Relaxed surfaces of DyRhO3 (Pnma)

Miller indices refer to the conventional cell with roughly a = 5.8 Å, b = 7.6 Å, c = 5.2 Å. A slab's termination, or an adsorbate's site, needn't be the most stable one. Unless it was free, the lattice is the bulk crystal's, which may come from another functional.

A (100) slab (8 Dy, 24 O and 8 Rh atoms), relaxed in r2SCAN:
40
Lattice="5.2109 0 0 0 7.5664 0 0 0 26.1648" pbc="T T F"
O 0.758 3.952 7.797
O 0.758 7.398 7.797
Dy 5.15 1.892 8.382
O 3.069 5.675 8.425
Rh 2.435 3.848 8.816
Rh 2.435 7.502 8.816
Dy 5.19 5.675 8.976
O 1.891 1.892 9.159
O 4.263 0.464 9.89
O 4.263 3.319 9.89
O 1.819 4.133 10.665
O 1.819 7.217 10.665
Dy 2.86 1.892 11.198
O 4.63 5.675 11.215
Rh 0.077 3.786 11.606
Rh 0.077 7.563 11.606
O 0.747 1.892 11.94
Dy 2.576 5.675 12.14
O 3.644 0.462 12.783
O 3.644 3.321 12.783
O 1.038 4.245 13.382
O 1.038 7.105 13.382
Dy 5.181 1.892 14.024
O 3.352 5.675 14.225
Rh 2.682 0.003 14.559
Rh 2.682 3.78 14.559
O 2.025 1.892 14.95
Dy 0.254 5.675 14.967
O 4.424 0.35 15.5
O 4.424 3.433 15.5
O 1.657 4.248 16.275
O 1.657 7.102 16.275
O 4.497 5.675 17.006
Dy 2.585 1.892 17.189
Rh 5.041 0.065 17.349
Rh 5.041 3.719 17.349
O 0.464 1.892 17.74
Dy 2.544 5.675 17.783
O 3.363 0.169 18.368
O 3.363 3.615 18.368

A (121) slab (16 Dy, 48 O and 16 Rh atoms), relaxed in r2SCAN:
80
Lattice="7.7649 0 0 -0.7709 10.8144 0 0 0 25.7055" pbc="T T F"
O 6.871 9.099 7.7
O 3.897 1.814 7.857
O -0.05 3.364 7.87
O 4.019 7.077 7.916
O 2.028 5.142 8.137
Dy 2.037 2.812 8.516
Dy 5.782 2.804 8.691
Rh 4.274 0.096 8.841
Rh 0.175 5.138 8.807
Rh -0.401 10.584 8.797
O 6.245 0.637 8.895
Rh 3.841 5.372 8.892
O 1.585 10.065 8.917
Dy 5.847 7.765 8.971
Dy 2.237 7.951 8.984
O 5.891 5.157 9.352
O 0.261 7.064 9.566
O 4.212 9.117 9.801
O 1.062 1.464 9.94
O 3.453 3.64 10.019
O 3.147 6.402 10.422
O -0.648 9.653 10.542
O 0.614 4.352 10.561
O 4.017 0.724 10.674
O 6.19 2.632 10.852
Dy 6.156 0.165 11.2
Dy 1.258 10.802 11.327
O 5.838 7.246 11.433
Rh 0.016 7.924 11.421
O 1.965 8.624 11.435
Rh 4.241 2.544 11.526
Rh 0.384 2.557 11.51
Rh 3.921 7.939 11.479
Dy 6.43 5.096 11.602
Dy 2.379 4.907 11.888
O 2.306 2.491 12.225
O 4.506 4.347 12.434
O 0.686 6.304 12.507
O 0.059 0.827 12.568
O 4.599 9.46 12.624
O 4.98 1.48 13.137
O 7.434 3.662 13.082
O 3.582 6.817 13.199
O -0.238 8.775 13.272
O 1.962 10.631 13.481
Dy 1.889 8.215 13.817
Dy 5.603 8.026 14.103
Rh 0.347 5.182 14.227
Rh 0.027 10.578 14.179
Rh 3.884 10.565 14.195
O 2.303 4.498 14.271
Rh 4.252 5.198 14.284
O 6.195 5.876 14.272
Dy 3.009 2.32 14.379
Dy 6.647 2.143 14.506
O 5.843 10.49 14.854
O 1.021 1.583 15.031
O 3.654 8.77 15.144
O 4.916 3.469 15.163
O 1.121 6.72 15.284
O 0.815 9.482 15.686
O 3.977 0.844 15.766
O 0.056 4.004 15.905
O 4.007 6.057 16.139
O 6.142 7.965 16.353
Dy 2.031 5.171 16.722
Dy 6.186 5.357 16.735
O 6.559 1.67 16.811
O 2.683 3.057 16.788
Rh 0.427 7.75 16.813
Rh 0.765 2.211 16.865
Rh 4.668 2.538 16.909
Rh 4.093 7.983 16.898
Dy 6.251 10.318 17.015
Dy 2.231 10.31 17.19
O 2.24 7.979 17.568
O 1.141 0.494 17.849
O 0.249 6.045 17.789
O 4.318 9.758 17.836
O 5.161 4.023 18.005

A (201) slab (20 Dy, 60 O and 20 Rh atoms), relaxed in r2SCAN:
100
Lattice="7.5664 0 0 0 11.9061 0 0 0 28.0995" pbc="T T F"
O 4.803 2.077 6.999
Rh 3.824 0.866 7.943
Dy 1.831 6.397 8.329
O 1.902 8.66 8.434
O 0.357 4.48 8.479
Dy 5.864 3.299 8.602
O 3.242 4.568 8.565
O 0.249 11.049 8.987
O 3.575 11.161 8.988
O 7.233 7.043 9.087
O 4.037 7.138 9.125
Rh 0.076 9.085 9.097
Rh 3.734 9.131 9.056
O 4.38 1.835 9.602
O 7.218 1.884 9.56
Dy 1.842 3.143 9.569
O 5.686 9.564 9.596
Dy 5.892 11.776 9.892
O 5.627 4.745 10.209
Rh 7.549 5.423 10.29
Rh 3.734 5.474 10.312
O 1.849 6.175 10.449
Dy 1.828 11.085 10.491
O 1.956 1.336 10.925
Dy 5.712 7.74 10.876
O 0.392 8.928 11.034
O 3.236 9.163 10.976
O 0.488 3.785 11.429
O 3.308 3.777 11.411
Rh 0.042 1.809 11.563
Rh 3.848 1.774 11.551
O 4.445 11.727 11.743
O 7.177 11.69 11.693
O 7.062 6.362 12.054
O 4.229 6.472 12.061
Dy 1.937 7.661 12.094
O 5.729 2.283 12.161
Dy 5.654 4.47 12.465
O 5.699 9.223 12.634
Rh 0.014 9.99 12.744
Rh 3.838 10.044 12.715
O 1.923 10.769 12.761
Dy 1.905 3.68 13.206
O 1.899 5.88 13.461
Dy 5.757 0.528 13.593
O 0.507 1.717 13.592
O 3.366 1.759 13.566
O 0.464 8.32 13.877
O 3.331 8.378 13.887
Rh 0.002 6.312 14.04
Rh 3.785 6.366 14.06
O 7.114 4.3 14.213
O 4.247 4.358 14.223
Dy 1.974 0.245 14.506
O 7.149 10.919 14.533
O 4.291 10.961 14.507
O 5.682 6.798 14.638
Dy 5.688 8.998 14.894
O 5.706 1.909 15.339
Rh 0.055 2.634 15.385
Rh 3.798 2.689 15.356
O 1.916 3.456 15.466
Dy 1.871 8.208 15.634
O 1.945 10.396 15.939
Dy 5.72 5.017 16.005
O 0.446 6.206 16.038
O 3.278 6.316 16.045
O 0.661 0.951 16.356
O 3.393 0.989 16.407
Rh 0.064 10.904 16.549
Rh 3.826 10.869 16.537
O 4.272 8.893 16.671
O 7.091 8.901 16.689
O 7.019 3.516 17.123
O 4.175 3.75 17.065
Dy 1.928 4.938 17.223
O 5.739 11.343 17.175
Dy 5.611 1.594 17.609
O 5.633 6.504 17.651
Rh 7.517 7.204 17.788
Rh 3.766 7.255 17.81
O 1.844 7.934 17.89
Dy 2.109 0.903 18.208
O 1.903 3.114 18.503
Dy 5.625 9.535 18.531
O 0.597 10.843 18.498
O 3.435 10.794 18.54
Rh 7.517 3.547 19.043
Rh 3.859 3.594 19.002
O 0.254 5.54 18.975
O 3.45 5.635 19.013
O 7.358 1.518 19.111
O 4.032 1.63 19.113
O 7.025 8.11 19.534
Dy 2.08 9.38 19.498
O 4.14 8.198 19.62
O 5.685 4.018 19.665
Dy 5.614 6.281 19.771
Rh 0.041 11.813 20.157
O 1.02 10.601 21.1

A (001) slab (8 Dy, 24 O and 8 Rh atoms), relaxed in r2SCAN:
40
Lattice="5.7567 0 0 0 7.5664 0 0 0 24.9941" pbc="T T F"
O 4.848 0.201 7.807
O 4.848 3.582 7.807
O 3.19 5.675 7.95
Dy 0.278 1.892 8.504
Rh 3.04 3.827 8.641
Dy 5.326 5.675 8.619
Rh 3.04 7.523 8.641
O 2.542 1.892 9.13
O 1.148 4.26 9.536
O 1.148 7.089 9.536
O 3.917 4.207 10.369
O 3.917 7.143 10.369
O 5.399 1.892 10.538
Dy 2.314 5.675 11.012
Rh 5.724 3.793 11.189
Rh 5.724 7.556 11.189
Dy 3.253 1.892 11.3
O 0.242 5.675 11.893
O 1.714 0.481 12.148
O 1.714 3.302 12.148
O 4.593 0.481 12.846
O 4.593 3.302 12.846
O 3.12 5.675 13.101
Dy 0.375 1.892 13.694
Rh 2.846 3.793 13.805
Rh 2.846 7.556 13.805
Dy 5.193 5.675 13.982
O 2.52 1.892 14.456
O 1.038 4.207 14.625
O 1.038 7.143 14.625
O 4.027 4.26 15.458
O 4.027 7.089 15.458
O 5.42 1.892 15.864
Rh 0.161 3.827 16.353
Dy 2.448 5.675 16.375
Rh 0.161 7.523 16.353
Dy 3.156 1.892 16.49
O 0.311 5.675 17.044
O 1.969 0.201 17.187
O 1.969 3.582 17.187

A (010) slab (8 Dy, 24 O and 8 Rh atoms), relaxed in r2SCAN with the first 14 atoms held:
40
Lattice="5.2109 0 0 0 5.7567 0 0 0 29.0439" pbc="T T F"
O 3.524 1.095 12.882
O 4.292 3.973 12.882
Rh 0 0 13.345
Rh 2.605 2.878 13.345
O 0.919 1.783 13.807
O 1.687 4.662 13.807
Dy 2.445 0.49 15.236
O 3.299 2.588 15.236
Dy 0.161 3.369 15.236
O 4.517 5.466 15.236
O 0.919 1.783 16.665
O 1.687 4.662 16.665
Rh 0 0 17.128
Rh 2.605 2.878 17.128
O 3.102 2.655 7.491
O 4.715 5.533 7.491
Dy 2.733 0.535 7.979
Dy 5.084 3.413 7.979
O 0.925 1.759 8.98
O 1.681 4.637 8.98
Rh 0.032 0.001 9.519
Rh 2.574 2.88 9.519
O 3.508 1.059 10.004
O 4.309 3.938 10.004
O 0.705 0.29 11.421
O 1.9 3.169 11.421
Dy 5.056 2.368 11.533
Dy 2.76 5.246 11.533
O 3.507 1.08 17.544
O 4.31 3.959 17.544
O 0.693 0.296 18.981
O 1.912 3.175 18.981
Dy 5.008 2.437 19.11
Dy 2.808 5.315 19.11
O 3.626 1.159 20.385
O 4.191 4.038 20.385
Rh 2.471 2.839 20.837
Rh 0.134 5.717 20.837
O 0.91 1.744 21.225
O 1.695 4.623 21.225

A (301) slab (24 Dy, 72 O and 24 Rh atoms), relaxed in r2SCAN with the first 53 atoms held:
120
Lattice="7.5664 0 0 0 16.659 0 0 0 26.6895" pbc="T T F"
Dy 1.892 9.915 11.288
O 1.892 12.13 11.271
O 0.463 14.641 11.339
O 3.321 14.641 11.339
Dy 1.892 1.888 11.399
O 4.246 0.665 11.593
O 7.104 0.665 11.593
O 5.675 3.6 11.817
Rh 0 4.351 11.784
Rh 3.783 4.351 11.784
O 1.892 5.102 11.751
Rh 0 12.68 11.784
Rh 3.783 12.68 11.784
O 0.463 8.036 11.974
O 3.321 8.036 11.974
Dy 5.675 6.814 12.168
O 4.246 10.719 12.228
O 7.104 10.719 12.228
O 5.675 13.231 12.296
Dy 5.675 15.446 12.28
O 1.892 0.361 13.072
O 0.463 2.872 13.14
O 3.321 2.872 13.14
Dy 1.892 14.805 13.089
Dy 1.892 6.777 13.2
O 4.246 5.555 13.394
O 7.104 5.555 13.394
Rh 0 0.911 13.584
Rh 3.783 0.911 13.584
O 5.675 8.49 13.617
Rh 0 9.241 13.584
Rh 3.783 9.241 13.584
O 1.892 9.992 13.551
O 0.463 12.926 13.775
O 3.321 12.926 13.775
Dy 5.675 11.704 13.969
O 4.246 15.609 14.029
O 7.104 15.609 14.029
O 5.675 1.462 14.097
Dy 5.675 3.677 14.08
Dy 1.892 3.036 14.889
O 1.892 5.251 14.873
O 0.463 7.762 14.94
O 3.321 7.762 14.94
Dy 1.892 11.667 15
O 4.246 10.445 15.195
O 7.104 10.445 15.195
Rh 0 5.801 15.385
Rh 3.783 5.801 15.385
O 5.675 13.38 15.418
Rh 0 14.131 15.385
Rh 3.783 14.131 15.385
O 1.892 14.882 15.352
O 1.892 2.431 7.745
Dy 1.892 0.137 7.9
O 0.172 4.929 7.975
O 3.611 4.929 7.975
Rh 0.082 2.943 8.313
Rh 3.701 2.943 8.313
O 0.437 14.925 8.364
O 3.346 14.925 8.364
O 4.042 0.911 8.562
O 7.307 0.911 8.562
O 5.675 3.367 8.752
Dy 5.675 5.47 8.78
Dy 5.675 13.802 8.793
Dy 1.892 5.19 9.344
O 1.892 7.411 9.514
Dy 1.892 13.684 9.625
O 0.215 9.774 9.701
O 3.569 9.774 9.701
O 4.244 12.512 9.786
O 7.106 12.512 9.786
O 1.892 0.174 10.024
O 5.675 15.47 10.033
Rh 0.028 16.121 9.981
Rh 3.755 16.121 9.981
Rh 0.056 7.907 10.053
Rh 3.727 7.907 10.053
O 0.417 3.085 10.244
O 3.366 3.085 10.244
Dy 5.675 1.825 10.312
Dy 5.675 10.623 10.391
O 4.274 5.87 10.525
O 7.075 5.87 10.525
O 5.675 8.372 10.518
O 0.444 1.164 15.636
O 3.339 1.164 15.636
O 4.162 3.831 15.739
O 7.188 3.831 15.739
Dy 5.675 0.024 15.875
Dy 5.675 8.538 15.915
O 5.675 6.283 16.002
Dy 1.892 8.028 16.724
O 1.892 10.225 16.704
Dy 1.892 16.476 16.663
O 0.308 12.711 16.811
O 3.475 12.711 16.811
O 4.171 15.354 17.004
O 7.179 15.354 17.004
O 1.892 3.208 17.132
Rh 3.851 2.562 17.234
Rh 7.499 2.562 17.234
Rh 3.847 10.76 17.152
Rh 7.502 10.76 17.152
O 5.675 1.801 17.296
O 0.521 6.072 17.288
O 3.262 6.072 17.288
O 4.048 8.737 17.454
O 7.302 8.737 17.454
Dy 5.675 13.553 17.505
O 5.675 11.32 17.732
Dy 5.675 4.865 17.848
Dy 1.892 4.805 18.572
O 3.962 3.835 18.764
O 7.387 3.835 18.764
Rh 3.86 7.237 18.811
Rh 7.49 7.237 18.811
O 5.675 6.831 19.171
O 1.892 7.238 19.189

A (021) slab (16 Dy, 48 O and 16 Rh atoms), relaxed in r2SCAN:
80
Lattice="5.7567 0 0 0 12.8789 0 0 0 28.3018" pbc="T T F"
O 3.225 11.439 7.584
O 1.766 8.226 8.33
O 4.433 7.794 8.37
Dy 3.283 9.612 8.824
Rh 2.764 12.656 8.848
Rh 2.907 6.676 8.918
Dy 2.294 3.568 9.041
O 1.123 5.522 8.971
O 0.226 2.834 9.094
O 3.916 4.972 9.579
O 1.024 12.63 9.7
Dy 0.27 7.566 9.801
O 3.061 1.661 9.91
O 4.131 12.1 10.209
Rh 5.725 4.464 10.311
Rh 0.062 10.981 10.347
Dy 5.268 1.308 10.427
O 1.896 10.1 10.547
O 2.457 7.13 10.76
O 4.675 9.278 10.775
O 1.79 3.951 11.221
O 5.457 6.145 11.459
O 4.651 3.322 11.688
Rh 2.881 8.807 11.791
Dy 2.437 12.132 11.789
Rh 2.872 2.319 11.87
Dy 3.378 5.471 11.945
O 1.075 1.333 12.05
O 0.289 11.426 12.277
O 3.943 0.717 12.576
O 1.191 8.331 12.871
O 3.223 10.448 12.966
O 3.968 7.668 13.163
Dy 0.486 3.592 13.299
Rh 5.754 0.216 13.381
Rh 0.026 6.691 13.376
O 1.775 5.631 13.535
Dy 5.293 9.696 13.485
O 2.609 2.913 13.791
O 4.666 5.055 14
O 1.787 12.612 14.302
O 5.487 1.875 14.511
Dy 2.415 7.971 14.817
O 4.654 12.036 14.767
Rh 2.875 4.572 14.921
Rh 2.905 10.976 14.926
Dy 3.364 1.197 15.003
O 1.09 9.999 15.139
O 0.344 7.219 15.336
O 4.069 9.336 15.431
O 1.065 4.071 15.726
O 3.167 6.241 16.025
O 3.954 3.455 16.252
Rh 5.751 2.469 16.432
Dy 0.5 12.196 16.357
Dy 5.315 5.535 16.512
Rh 0.003 8.86 16.511
O 1.772 1.467 16.613
O 2.579 11.522 16.843
O 4.668 0.837 17.08
O 1.797 8.389 17.527
O 5.336 10.537 17.542
O 4.774 7.567 17.755
Dy 2.39 3.481 17.875
Rh 2.846 0.324 17.991
Rh 2.94 6.686 17.955
O 1.253 5.567 18.093
O 0.183 3.127 18.392
Dy 3.149 10.101 18.501
O 3.903 5.037 18.601
O 1.038 12.695 18.722
O 3.104 1.955 19.208
Dy 5.172 1.22 19.261
O 4.002 12.146 19.331
Rh 0.028 10.991 19.384
Rh 5.642 5.011 19.453
Dy 0.404 8.055 19.477
O 1.555 9.873 19.932
O 4.644 9.441 19.971
O 0.347 6.228 20.717

A (111) slab (12 Dy, 36 O and 12 Rh atoms), relaxed in r2SCAN with the first 24 atoms held:
60
Lattice="7.7649 0 0 3.497 8.4956 0 0 0 25.7484" pbc="T T F"
O 2.714 0.502 11.111
O 7.83 3.667 11.197
Rh 4.268 8.352 11.36
Rh 8.15 8.352 11.36
O 4.973 4.54 11.522
O 10.089 7.705 11.609
O 5.334 1.686 11.936
O 2.714 3.048 12.41
Dy 2.991 5.693 12.407
Dy 6.657 5.585 12.619
O 4.973 7.086 12.822
O 0.521 1.218 12.851
Rh 4.653 3.225 13.08
Rh 8.536 3.225 13.08
O 8.786 5.233 13.309
O 7.83 7.861 13.338
Dy 2.649 0.866 13.541
O 6.592 3.403 13.75
Dy 6.316 0.758 13.753
O 3.973 4.765 14.224
O 4.333 1.911 14.638
O 10.479 7.241 14.551
Rh 4.653 6.595 14.8
Rh 8.536 6.595 14.8
O 6.278 1.923 7.494
Rh 4.414 1.735 7.998
Rh 8.093 1.849 8.068
O 8.351 6.467 8.23
O 2.37 1.169 8.337
O 8.876 3.58 8.427
O 6.237 4.735 8.946
Dy 6.551 7.577 8.982
Dy 10.043 7.33 9.334
O 4.943 0.393 9.404
O 4.052 3.045 9.455
Rh 4.386 4.993 9.615
Rh 8.133 5.003 9.6
O 4.509 7.025 9.735
O 7.698 0.989 9.854
Dy 6.168 2.668 10.128
Dy 2.083 2.569 10.263
O 2.362 5.219 10.261
O 7.424 6.538 10.777
O 1.573 2.803 14.906
O 6.604 5.97 15.199
O 5.305 8.423 15.32
O 6.973 1.318 15.867
Dy 7.251 3.868 15.949
Dy 3.091 3.958 16.263
O 9.17 5.506 16.337
O 8.257 7.975 16.374
Rh 1.198 1.53 16.502
Rh 4.952 1.562 16.457
O 4.324 6.073 16.744
O 5.244 3.468 16.788
Dy 10.462 7.572 16.796
Dy 6.141 7.564 17.071
O 3.108 1.598 17.185
O 8.728 3.171 17.436
O 0.864 0.11 17.861

A (210) slab (16 Dy, 48 O and 16 Rh atoms), relaxed in r2SCAN:
80
Lattice="5.2109 0 0 0 16.1909 0 0 0 26.1011" pbc="T T F"
O 4.833 14.135 7.927
O 0.679 4.861 8.035
O 3.072 6.325 8.034
O 1.84 12.278 8.091
Rh 4.988 16.048 8.094
O 3.719 1.145 8.465
Dy 5.11 6.915 8.607
O 4.343 9.08 8.65
Dy 2.711 14.116 8.855
Rh 2.419 4.874 9.014
Dy 5.07 3.116 9.092
Rh 0.186 12.616 9.125
Dy 2.701 10.422 9.253
O 1.316 15.989 9.259
O 1.58 8.445 9.567
O 1.871 2.907 9.815
O 0.738 10.996 10.148
Rh 2.696 1.065 10.17
O 3.584 12.556 10.247
O 4.124 4.609 10.263
Rh 5.177 9.187 10.475
O 1.709 5.54 10.724
O 4.494 7.27 10.726
O 0.848 13.606 10.702
O 3.364 15.303 10.683
O 4.366 1.886 11.013
O 3.425 9.974 11.329
Dy 0.24 15.708 11.334
Dy 2.393 7.586 11.484
Rh 5.156 5.608 11.7
Dy 2.697 3.655 11.843
Rh 2.605 13.651 11.752
O 1.704 1.229 12.014
Dy 5.032 11.688 12.062
O 0.873 9.4 12.348
O 0.629 3.924 12.623
O 1.903 12.059 12.809
Rh 5.18 2.031 12.915
O 3.515 5.499 12.944
O 4.192 13.564 13.033
O 1.586 14.816 13.068
O 0.909 6.69 13.157
Rh 2.575 10.158 13.186
O 4.508 0.13 13.292
O 3.234 8.265 13.478
O 3.479 2.789 13.753
Dy 2.426 0.501 14.039
O 4.309 10.96 14.087
Dy 0.092 8.534 14.258
Rh 0 14.729 14.349
Rh 2.551 6.581 14.401
Dy 4.998 4.603 14.617
O 0.819 2.215 14.772
Dy 2.845 12.672 14.767
O 1.76 10.303 15.088
O 1.888 4.92 15.375
O 4.315 6.649 15.377
O 0.758 13.077 15.418
O 3.454 14.774 15.399
Rh 2.572 3.002 15.626
O 1.519 7.58 15.838
Rh 0.091 11.125 15.931
O 0.978 15.824 15.854
O 3.343 1.193 15.953
O 4.476 9.282 16.286
O 4.186 3.744 16.534
Dy 0.096 1.767 16.848
O 3.922 12.391 16.842
Dy 2.464 9.073 17.009
Rh 2.791 15.764 16.976
Rh 5.024 7.315 17.087
Dy 0.106 14.264 17.246
O 1.738 3.109 17.451
Dy 2.504 5.274 17.494
O 1.114 11.044 17.637
Rh 2.383 12.332 18.007
O 4.445 16.102 18.01
O 0.467 5.864 18.067
O 3.285 7.328 18.066
O 2.228 14.245 18.174

A (110) slab (12 Dy, 36 O and 12 Rh atoms), relaxed in r2SCAN with the first 22 atoms held:
60
Lattice="5.2109 0 0 0 9.5074 0 0 0 29.0844" pbc="T T F"
Rh 0 0.475 12.251
Rh 2.605 5.229 12.251
O 4.292 6.26 12.843
Dy 2.766 8.18 13.007
O 3.299 3.547 13.166
O 3.524 0.77 13.403
O 0.919 1.923 13.391
O 0.693 8.653 13.628
Dy 0.161 4.02 13.787
O 1.687 5.94 13.951
Rh 2.605 2.218 14.542
Rh 0 6.971 14.542
O 3.524 8.002 15.133
Dy 5.05 0.415 15.297
O 4.517 5.29 15.456
O 4.292 2.512 15.694
O 1.687 3.666 15.681
O 1.912 0.888 15.919
Dy 2.445 5.763 16.078
O 0.919 7.683 16.242
Rh 0 3.96 16.833
Rh 2.605 8.714 16.833
Rh 4.934 7.225 8.148
O 4.337 2.759 8.337
O 3.814 8.938 8.287
Dy 2.743 4.297 8.588
O 1.177 8.268 8.62
O 0.683 5.256 8.884
O 3.419 6.548 8.991
Dy 0.115 0.803 9.101
O 1.657 2.562 9.316
Rh 0.022 3.548 9.945
Rh 2.655 8.171 9.855
O 3.455 4.386 10.605
Dy 5.086 6.322 10.8
O 4.537 1.827 10.879
O 1.675 0.235 10.963
O 4.29 8.454 11.14
O 1.889 6.962 11.338
Dy 2.431 2.274 11.468
O 0.909 4.256 11.685
O 4.288 0.304 17.451
Dy 2.82 2.178 17.561
O 3.245 7.027 17.766
O 3.499 4.289 17.893
O 0.878 5.403 17.973
O 0.781 2.687 18.234
Dy 0.081 7.524 18.505
O 1.733 9.453 18.555
Rh 2.606 5.665 19.132
Rh 0.064 0.983 19.177
O 3.844 2.318 19.702
Dy 5.189 4.264 19.723
O 4.26 6.137 20.066
O 1.61 7.053 20.132
O 4.551 8.904 20.119
Dy 2.479 8.865 20.504
O 2.134 4.474 20.671
O 1.077 1.323 20.866
Rh 2.37 2.632 20.904

A (102) slab (20 Dy, 60 O and 20 Rh atoms), relaxed in r2SCAN:
100
Lattice="7.5664 0 0 0 12.6377 0 0 0 27.3194" pbc="T T F"
O 3.237 4.254 8.041
Rh 3.717 2.528 8.124
Dy 5.68 9.179 8.066
O 5.537 1.997 8.264
O 5.696 5.45 8.427
O 7.201 10.763 8.437
O 4.276 10.83 8.521
Dy 5.837 12.534 8.824
Rh 3.725 5.867 8.908
O 0.317 3.917 8.963
Rh 0.02 5.863 9.041
O 4.293 7.855 9.112
O 7.056 7.881 9.093
O 3.251 0.944 9.269
O 1.908 9.552 9.334
Dy 1.879 11.718 9.326
O 0.378 0.788 9.388
O 1.891 6.404 9.383
Dy 5.84 3.645 9.778
Dy 1.622 2.668 10.111
Rh 0.054 9.556 10.11
Rh 3.753 9.56 10.11
O 4.385 5.389 10.761
O 5.687 9.59 10.838
O 5.663 0.047 10.914
Dy 5.665 7.301 10.927
O 7.225 5.666 10.981
O 3.246 11.27 11.166
Rh 3.737 0.632 11.281
O 4.31 2.597 11.313
O 0.485 11.225 11.254
Rh 0.028 0.557 11.381
O 7.144 2.586 11.381
Dy 1.853 6.575 11.564
O 1.912 4.27 11.651
O 3.337 8.267 11.653
O 0.504 8.358 11.711
O 1.886 1.176 11.833
Rh 3.803 4.275 12.357
Rh 0.021 4.294 12.455
Dy 5.711 11.081 12.49
Dy 1.928 10.105 12.582
O 5.679 7.473 13.133
O 5.683 4.313 13.169
O 4.229 0.296 13.262
Dy 5.673 2.052 13.255
O 7.112 0.293 13.376
O 3.318 5.99 13.443
O 0.427 5.985 13.577
Rh 3.783 7.98 13.642
Rh 0 8.008 13.678
O 4.21 10.003 13.742
O 3.328 3.057 13.944
O 7.101 9.998 13.876
Dy 1.89 1.298 14.064
O 0.446 3.054 14.057
O 1.896 8.515 14.186
O 1.9 11.674 14.15
Dy 5.711 5.882 14.737
Dy 1.928 4.907 14.829
Rh 3.804 11.694 14.864
Rh 0.02 11.713 14.962
O 5.669 2.174 15.487
O 4.288 7.629 15.609
O 7.12 7.721 15.666
O 5.695 11.717 15.669
Dy 5.636 9.413 15.756
O 3.36 0.764 15.938
Rh 3.811 2.793 15.939
O 0.527 0.753 16.007
Rh 7.52 2.718 16.039
O 4.268 4.763 16.066
O 7.029 4.717 16.153
O 3.442 10.322 16.339
O 1.879 3.302 16.405
Dy 1.882 8.687 16.392
O 1.904 6.398 16.482
O 0.602 10.598 16.559
Dy 5.405 0.682 17.209
Rh 3.837 6.432 17.21
Rh 7.537 6.428 17.21
Dy 2.057 12.343 17.541
O 4.161 2.562 17.932
O 5.674 9.584 17.936
Dy 5.662 4.269 17.994
O 5.691 6.435 17.985
O 7.034 2.406 18.05
O 0.51 8.133 18.207
O 3.273 8.107 18.226
Rh 3.803 10.124 18.278
Rh 7.508 10.121 18.411
O 4.101 12.07 18.356
Dy 2.054 3.454 18.496
O 0.492 5.158 18.799
O 3.418 5.225 18.882
O 1.913 10.538 18.893
O 1.754 1.353 19.055
Rh 7.5 0.822 19.196
Dy 1.897 6.808 19.254
O 7.02 11.734 19.279

A (101) slab (12 Dy, 36 O and 12 Rh atoms), relaxed in r2SCAN with the first 23 atoms held:
60
Lattice="7.5664 0 0 0 7.7649 0 0 0 26.7363" pbc="T T F"
O 1.892 6.744 11.34
O 4.246 5.05 11.533
O 7.104 5.05 11.533
O 5.675 2.431 11.73
Rh 0 3.112 12.049
Rh 3.783 3.112 12.049
Rh 0 6.994 12.049
Rh 3.783 6.994 12.049
O 1.892 3.792 12.368
O 0.463 1.173 12.565
O 3.321 1.173 12.565
O 5.675 7.244 12.758
Dy 5.675 5.116 13.532
Dy 5.675 1.449 13.771
O 0.463 6.288 13.927
O 3.321 6.288 13.927
O 4.246 3.432 14.034
O 7.104 3.432 14.034
Dy 1.892 0.506 14.19
Dy 1.892 4.605 14.429
O 1.892 2.476 15.203
O 4.246 0.783 15.397
O 7.104 0.783 15.397
O 4.126 1.52 7.791
O 7.224 1.52 7.791
O 5.675 6.929 7.959
Rh 0.077 3.366 8.258
Rh 3.706 3.366 8.258
Rh 0.021 7.405 8.297
Rh 3.762 7.405 8.297
O 1.892 0.138 8.611
O 5.675 3.679 8.72
O 0.282 5.39 8.796
O 3.501 5.39 8.796
Dy 5.675 1.589 9.581
Dy 5.675 5.599 9.787
O 0.531 2.814 10.104
O 3.252 2.814 10.104
O 4.217 7.739 10.217
O 7.133 7.739 10.217
Dy 1.892 4.821 10.257
Dy 1.892 1.095 10.578
O 5.675 5.962 15.58
Rh 3.796 6.624 15.902
Rh 7.553 6.624 15.902
Rh 3.791 2.717 15.952
Rh 7.558 2.717 15.952
O 1.892 7.254 16.21
O 0.413 4.659 16.507
O 3.37 4.659 16.507
O 5.675 3.073 16.665
Dy 5.675 0.938 17.404
Dy 5.675 5.154 17.549
O 0.266 2.092 17.903
O 3.517 2.092 17.903
O 4.244 6.933 17.883
O 7.105 6.933 17.883
Dy 1.892 3.732 17.994
Dy 1.892 7.419 18.323
O 1.892 5.509 19.123
